Relaxed structures: Pna21 ZnCl2(100) on Pna21 ZnSiN2(100)

2 cells of ZnCl2(100) on 3 of ZnSiN2(100), with [001] along [010]; the film is strained by +3.1% and +0.0% in the plane and −0.4% along its normal. The learned potential PET-MAD placed the film on the substrate, for up to three pairs of terminations. DFT then relaxed up to 6 Å on each side of the interface, with the rest of the substrate held and the rest of the film rigid, and the same atoms of each slab alone.

The interface (48 Cl, 84 N, 42 Si and 66 Zn atoms), relaxed in r2SCAN+rVV10:
240
Lattice="0 6.2443 0 -15.0559 0 0 0 0 50.4" pbc="T T F"
N -14.567 5.348 7.133
N -9.549 5.348 7.133
N -4.53 5.348 7.133
N -14.285 2.506 7.443
N -9.266 2.506 7.443
N -4.248 2.506 7.443
Zn -12.704 5.465 7.369
Zn -7.686 5.465 7.369
Zn -2.667 5.465 7.369
Si -12.671 2.41 7.692
Si -7.652 2.41 7.692
Si -2.633 2.41 7.692
N -11.76 3.793 7.911
N -6.741 3.793 7.911
N -1.723 3.793 7.911
Zn -10.039 0.754 7.961
Zn -5.02 0.754 7.961
Zn -0.002 0.754 7.961
Si -15.019 3.984 7.986
Si -10 3.984 7.986
Si -4.982 3.984 7.986
N -12.039 0.945 8.253
N -7.021 0.945 8.253
N -2.002 0.945 8.253
N -14.594 4.049 9.737
N -9.576 4.049 9.737
N -4.557 4.049 9.737
Zn -12.567 3.928 9.937
Zn -7.548 3.928 9.937
Zn -2.53 3.928 9.937
N -14.28 0.621 10.018
N -9.261 0.621 10.018
N -4.242 0.621 10.018
Si -12.56 0.767 9.954
Si -7.542 0.767 9.954
Si -2.523 0.767 9.954
N -11.767 5.623 10.591
N -6.748 5.623 10.591
N -1.73 5.623 10.591
Zn -15.044 2.342 10.716
Zn -10.026 2.342 10.716
Zn -5.007 2.342 10.716
Si -15.04 5.458 10.664
Si -10.021 5.458 10.664
Si -5.003 5.458 10.664
N -12.063 2.179 10.851
N -7.044 2.179 10.851
N -2.026 2.179 10.851
N -14.58 5.296 12.346
N -9.561 5.296 12.346
N -4.543 5.296 12.346
Si -12.55 2.341 12.53
Si -7.531 2.341 12.53
Si -2.513 2.341 12.53
Zn -12.546 5.467 12.473
Zn -7.528 5.467 12.473
Zn -2.509 5.467 12.473
N -14.285 2.505 12.618
N -9.267 2.505 12.618
N -4.248 2.505 12.618
N -11.776 3.739 13.201
N -6.757 3.739 13.201
N -1.739 3.739 13.201
Zn -10.037 0.777 13.346
Zn -5.018 0.777 13.346
Zn 0 0.777 13.346
Si -10.041 3.903 13.289
Si -5.022 3.903 13.289
Si -0.003 3.903 13.289
N -12.071 0.948 13.473
N -7.052 0.948 13.473
N -2.033 0.948 13.473
N -14.58 4.071 14.96
N -9.561 4.071 14.96
N -4.543 4.071 14.96
Si -12.55 0.781 15.144
Si -7.531 0.781 15.144
Si -2.513 0.781 15.144
Zn -12.546 3.899 15.087
Zn -7.528 3.899 15.087
Zn -2.509 3.899 15.087
N -14.285 0.617 15.233
N -9.267 0.617 15.233
N -4.248 0.617 15.233
N -11.776 5.627 15.815
N -6.757 5.627 15.815
N -1.739 5.627 15.815
Si -10.041 5.463 15.904
Si -5.022 5.463 15.904
Si -0.003 5.463 15.904
Zn -10.037 2.345 15.96
Zn -5.018 2.345 15.96
Zn 0 2.345 15.96
N -12.071 2.174 16.087
N -7.052 2.174 16.087
N -2.033 2.174 16.087
N -14.58 5.296 17.575
N -9.561 5.296 17.575
N -4.543 5.296 17.575
Zn -12.546 5.467 17.702
Zn -7.528 5.467 17.702
Zn -2.509 5.467 17.702
Si -12.55 2.341 17.759
Si -7.531 2.341 17.759
Si -2.513 2.341 17.759
N -14.285 2.505 17.847
N -9.267 2.505 17.847
N -4.248 2.505 17.847
N -11.776 3.739 18.43
N -6.757 3.739 18.43
N -1.739 3.739 18.43
Si -10.041 3.903 18.518
Si -5.022 3.903 18.518
Si -0.003 3.903 18.518
Zn -10.037 0.777 18.575
Zn -5.018 0.777 18.575
Zn 0 0.777 18.575
N -12.071 0.948 18.702
N -7.052 0.948 18.702
N -2.033 0.948 18.702
N -14.575 4.061 20.186
N -9.549 4.073 20.193
N -4.538 4.073 20.19
Zn -12.533 3.9 20.331
Zn -7.519 3.906 20.342
Zn -2.496 3.913 20.323
Si -12.542 0.763 20.366
Si -7.528 0.796 20.396
Si -2.507 0.782 20.376
N -14.282 0.6 20.451
N -9.266 0.642 20.465
N -4.252 0.636 20.455
N -11.771 5.623 21.046
Zn -0.012 2.328 21.131
Si -10.042 5.477 21.111
Si -5.025 5.478 21.099
Si 0 5.451 21.123
N -6.754 5.637 21.061
N -1.735 5.632 21.057
Zn -10.026 2.365 21.208
Zn -5.037 2.358 21.162
N -12.052 2.16 21.268
N -2.048 2.187 21.291
N -7.068 2.187 21.369
N -14.55 5.267 22.802
N -9.528 5.33 22.778
N -4.489 5.33 22.768
Si -12.529 2.344 22.942
N -14.276 2.443 22.995
Si -2.464 2.358 22.99
Zn -12.545 5.484 23.044
Zn -7.523 5.462 23.034
Zn -2.448 5.455 23.033
Si -7.493 2.366 23.105
N -4.212 2.523 23.113
N -9.238 2.542 23.232
N -11.782 3.748 23.505
Zn -5.068 0.814 23.582
N -1.685 3.731 23.623
Si -0.004 3.831 23.641
Si -5.035 3.934 23.607
Zn -0.004 0.739 23.668
Zn -10.119 0.803 23.655
N -6.689 3.771 23.681
Si -10.137 3.965 23.677
N -12.053 0.977 23.914
N -2.007 0.954 23.885
N -6.991 0.929 23.954
Cl -14.367 3.806 25.625
Cl -4.075 4.568 25.574
Cl -9.98 4.719 25.637
Zn -12.468 1.493 25.689
Zn -1.76 1.504 25.659
Zn -7.144 0.794 25.845
Cl -14.731 0.54 26.141
Cl -7.205 4.962 26.883
Cl -5.275 1.588 27.096
Cl -8.833 1.754 27.128
Zn -5.369 3.804 27.332
Cl -2.081 2.43 27.635
Cl -12.076 2.114 27.691
Zn -8.983 0.937 29.19
Cl -9.3 4.887 29.255
Cl -4.978 4.802 29.352
Zn -1.482 1.169 29.454
Cl -1.354 5.155 29.47
Cl -7.151 1.702 30.388
Cl -14.597 1.871 30.444
Zn -3.152 4.162 30.489
Cl -10.675 1.661 30.635
Cl -3.229 1.904 30.724
Zn -10.325 3.802 30.843
Zn -14.607 1.11 32.587
Zn -7.079 1.11 32.587
Cl -10.884 4.999 32.61
Cl -3.356 4.999 32.61
Cl -14.62 5.073 32.654
Cl -7.092 5.073 32.654
Cl -12.74 1.944 33.575
Cl -8.956 1.885 33.622
Cl -5.212 1.944 33.575
Cl -1.428 1.885 33.622
Zn -12.757 4.227 33.644
Zn -5.229 4.227 33.644
Zn -8.995 1.107 35.754
Zn -1.467 1.107 35.754
Cl -12.718 5.003 35.778
Cl -5.19 5.003 35.778
Cl -8.975 5.067 35.823
Cl -1.447 5.067 35.823
Cl -10.857 1.951 36.747
Cl -3.329 1.951 36.747
Cl -14.649 1.877 36.791
Cl -7.121 1.877 36.791
Zn -10.839 4.233 36.812
Zn -3.311 4.233 36.812
Zn -14.647 1.17 38.948
Zn -7.119 1.17 38.948
Cl -10.882 4.993 38.955
Cl -3.353 4.993 38.955
Cl -14.665 5.115 39.008
Cl -7.137 5.115 39.008
Cl -12.73 1.988 39.859
Cl -5.202 1.988 39.859
Zn -12.815 4.257 39.938
Zn -5.287 4.257 39.938
Cl -8.949 1.822 40.098
Cl -1.421 1.822 40.098
Cl -12.535 5.05 42.073
Cl -5.007 5.05 42.073
Zn -8.572 1.246 42.323
Zn -1.044 1.246 42.323
Zn -10.603 4.1 42.532
Zn -3.075 4.1 42.532
Cl -8.679 5.143 42.499
Cl -1.151 5.143 42.499
Cl -14.29 1.92 43.234
Cl -6.762 1.92 43.234
Cl -10.607 1.994 43.191
Cl -3.079 1.994 43.191

The strained slab of Pna21 ZnCl2(100) alone (48 Cl and 24 Zn atoms), relaxed in r2SCAN+rVV10:
72
Lattice="0 6.2443 0 -15.0559 0 0 0 0 30.24" pbc="T T F"
Cl -10.518 5.088 6.587
Cl -2.989 5.079 6.582
Cl -14.36 5.148 6.655
Cl -6.83 5.141 6.651
Zn -14.35 1.012 7.297
Zn -6.823 1.006 7.294
Cl -12.431 2.061 7.312
Cl -4.902 2.054 7.319
Zn -12.318 4.401 7.511
Zn -4.79 4.397 7.508
Cl -8.756 1.954 7.753
Cl -1.229 1.955 7.753
Cl -12.691 4.961 9.739
Cl -5.164 4.962 9.736
Zn -9.029 1.149 9.883
Zn -1.503 1.152 9.883
Cl -8.939 5.124 9.96
Cl -1.414 5.125 9.956
Cl -10.881 2.001 10.814
Cl -3.351 2.003 10.821
Cl -14.626 1.885 10.875
Cl -7.098 1.885 10.874
Zn -10.852 4.303 10.872
Zn -3.326 4.304 10.871
Zn -14.578 1.115 13.011
Zn -7.05 1.115 13.011
Cl -10.855 5.004 13.034
Cl -3.327 5.004 13.034
Cl -14.591 5.078 13.078
Cl -7.063 5.078 13.078
Cl -12.711 1.949 13.999
Cl -8.927 1.89 14.046
Cl -5.184 1.949 13.999
Cl -1.399 1.89 14.046
Zn -12.729 4.232 14.068
Zn -5.201 4.232 14.068
Zn -8.966 1.112 16.178
Zn -1.438 1.112 16.178
Cl -12.689 5.008 16.202
Cl -5.161 5.008 16.202
Cl -8.946 5.073 16.247
Cl -1.418 5.073 16.247
Cl -14.62 1.882 17.215
Cl -7.092 1.882 17.215
Cl -10.828 1.956 17.171
Cl -3.3 1.956 17.171
Zn -10.81 4.238 17.236
Zn -3.282 4.238 17.236
Zn -14.618 1.175 19.372
Zn -7.09 1.175 19.372
Cl -10.853 4.998 19.379
Cl -3.325 4.998 19.379
Cl -14.636 5.12 19.432
Cl -7.108 5.12 19.432
Cl -12.701 1.993 20.283
Cl -5.173 1.993 20.283
Zn -12.786 4.262 20.362
Zn -5.258 4.262 20.362
Cl -8.92 1.827 20.522
Cl -1.393 1.827 20.522
Cl -12.506 5.055 22.497
Cl -4.978 5.055 22.497
Zn -8.543 1.251 22.747
Zn -1.015 1.251 22.747
Cl -8.65 5.148 22.923
Cl -1.122 5.148 22.923
Zn -10.574 4.105 22.956
Zn -3.046 4.105 22.956
Cl -10.578 2 23.615
Cl -3.05 2 23.615
Cl -14.261 1.925 23.658
Cl -6.733 1.925 23.658
